Relaxed structures: Sn(100) on TaN-ended TaN(10−11) (tungsten carbide structure)

The metal film is strained to fit the substrate, and the learned potential PET-MAD placed it. DFT then relaxed the substrate's upper half and the film's two nearest planes, with the rest of the film rigid.

The strained film alone (40 Sn atoms), relaxed in r2SCAN+rVV10:
40
Lattice="5.153 -2.7372 0 7.1015 13.6862 0 0 0 30.1797" pbc="T T F"
Sn 3.545 0.066 15.641
Sn 1.358 2.143 15.595
Sn 4.995 2.765 15.566
Sn 2.833 4.872 15.609
Sn 6.406 5.512 15.615
Sn 4.204 7.625 15.592
Sn 7.838 8.244 15.614
Sn 5.643 10.357 15.634
Sn 9.229 11.019 15.579
Sn 7.023 13.11 15.609
Sn 1.413 2.215 18.528
Sn 4.964 2.72 18.49
Sn 6.378 5.468 18.541
Sn 4.251 7.687 18.527
Sn 7.797 8.203 18.528
Sn 5.672 10.425 18.543
Sn 9.224 10.929 18.521
Sn 7.101 13.154 18.543
Sn 3.538 -0.01 18.565
Sn 2.843 4.949 18.552
Sn 3.23 -0.615 21.528
Sn 0.298 0.069 21.528
Sn 4.65 2.122 21.528
Sn 1.719 2.806 21.528
Sn 6.07 4.859 21.528
Sn 3.139 5.544 21.528
Sn 7.491 7.596 21.528
Sn 4.559 8.281 21.528
Sn 8.911 10.334 21.528
Sn 5.979 11.018 21.528
Sn 3.585 0.069 24.462
Sn 1.364 2.122 24.462
Sn 5.005 2.806 24.462
Sn 2.784 4.859 24.462
Sn 6.426 5.544 24.462
Sn 4.204 7.597 24.462
Sn 7.846 8.281 24.462
Sn 5.625 10.334 24.462
Sn 9.266 11.018 24.462
Sn 7.045 13.071 24.462

The substrate's slab alone (40 N and 40 Ta atoms), relaxed in r2SCAN+rVV10:
80
Lattice="5.153 -2.7372 0 7.1015 13.6862 0 0 0 30.1797" pbc="T T F"
Ta 2.231 0.85 5.5
Ta 6.339 0.85 5.5
Ta 5.294 3.588 5.5
Ta 4.25 6.325 5.5
Ta 8.358 6.325 5.5
Ta 7.313 9.062 5.5
Ta 6.269 11.799 5.5
Ta 10.377 11.799 5.5
N 0.232 0.087 5.837
N 4.34 0.087 5.837
N 3.295 2.825 5.837
N 7.404 2.825 5.837
N 6.359 5.562 5.837
N 5.314 8.299 5.837
N 9.423 8.299 5.837
N 8.378 11.036 5.837
Ta 5.299 -1.114 7.373
Ta 4.254 1.623 7.373
Ta 3.21 4.36 7.373
Ta 7.318 4.36 7.373
Ta 6.273 7.097 7.373
Ta 5.229 9.835 7.373
Ta 9.337 9.835 7.373
Ta 8.292 12.572 7.373
N 2.211 0.843 7.665
N 6.319 0.843 7.665
N 5.274 3.58 7.665
N 4.23 6.318 7.665
N 8.338 6.318 7.665
N 7.293 9.055 7.665
N 6.249 11.792 7.665
N 10.357 11.792 7.665
Ta 3.205 -0.345 9.279
Ta 2.16 2.392 9.279
Ta 6.268 2.392 9.279
Ta 5.224 5.13 9.279
Ta 4.179 7.867 9.279
Ta 8.287 7.867 9.279
Ta 7.242 10.604 9.279
Ta 11.351 10.604 9.279
N 5.259 -1.129 9.597
N 4.214 1.608 9.597
N 3.169 4.346 9.597
N 7.278 4.346 9.597
N 6.233 7.083 9.597
N 5.188 9.82 9.597
N 9.297 9.82 9.597
N 8.252 12.557 9.597
Ta 1.105 0.423 11.195
Ta 5.213 0.423 11.195
Ta 4.169 3.16 11.195
Ta 3.124 5.898 11.195
Ta 7.232 5.898 11.195
Ta 6.188 8.635 11.195
Ta 10.296 8.635 11.195
Ta 9.251 11.372 11.195
N 3.166 -0.358 11.507
N 2.121 2.38 11.507
N 6.229 2.38 11.507
N 5.185 5.117 11.507
N 4.14 7.854 11.507
N 8.248 7.854 11.507
N 7.203 10.591 11.507
N 11.312 10.591 11.507
Ta 4.241 -1.514 13.068
Ta 3.197 1.223 13.068
Ta 2.152 3.96 13.068
Ta 6.26 3.96 13.068
Ta 5.216 6.698 13.068
Ta 9.324 6.698 13.068
Ta 8.279 9.435 13.068
Ta 7.234 12.172 13.068
N 0.96 0.37 13.332
N 5.068 0.37 13.332
N 4.024 3.107 13.332
N 8.132 3.107 13.332
N 7.087 5.844 13.332
N 6.042 8.582 13.332
N 10.151 8.581 13.332
N 9.106 11.319 13.332

The strained film alone (40 Sn atoms), relaxed in r2SCAN+rVV10:
40
Lattice="5.153 -2.7372 0 7.1015 13.6862 0 0 0 30.1797" pbc="T T F"
Sn 3.185 -0.743 15.773
Sn 0.69 0.779 15.775
Sn 4.606 1.994 15.773
Sn 2.11 3.516 15.775
Sn 6.026 4.731 15.773
Sn 3.53 6.253 15.775
Sn 7.446 7.468 15.773
Sn 4.951 8.99 15.775
Sn 8.866 10.206 15.773
Sn 6.371 11.728 15.775
Sn 3.84 0.515 18.482
Sn 1.463 2.261 18.484
Sn 5.26 3.252 18.482
Sn 2.883 4.998 18.484
Sn 6.681 5.989 18.482
Sn 4.303 7.736 18.484
Sn 8.101 8.727 18.482
Sn 5.723 10.473 18.484
Sn 9.521 11.464 18.482
Sn 7.144 13.21 18.484
Sn 3.405 -0.324 21.474
Sn 0.474 0.361 21.474
Sn 4.826 2.414 21.474
Sn 1.894 3.098 21.474
Sn 6.246 5.151 21.474
Sn 3.314 5.835 21.474
Sn 7.666 7.888 21.474
Sn 4.735 8.572 21.474
Sn 9.087 10.625 21.474
Sn 6.155 11.31 21.474
Sn 3.761 0.361 24.408
Sn 1.539 2.414 24.408
Sn 5.181 3.098 24.408
Sn 2.959 5.151 24.408
Sn 6.601 5.835 24.408
Sn 4.38 7.888 24.408
Sn 8.021 8.572 24.408
Sn 5.8 10.625 24.408
Sn 9.442 11.31 24.408
Sn 7.22 13.363 24.408
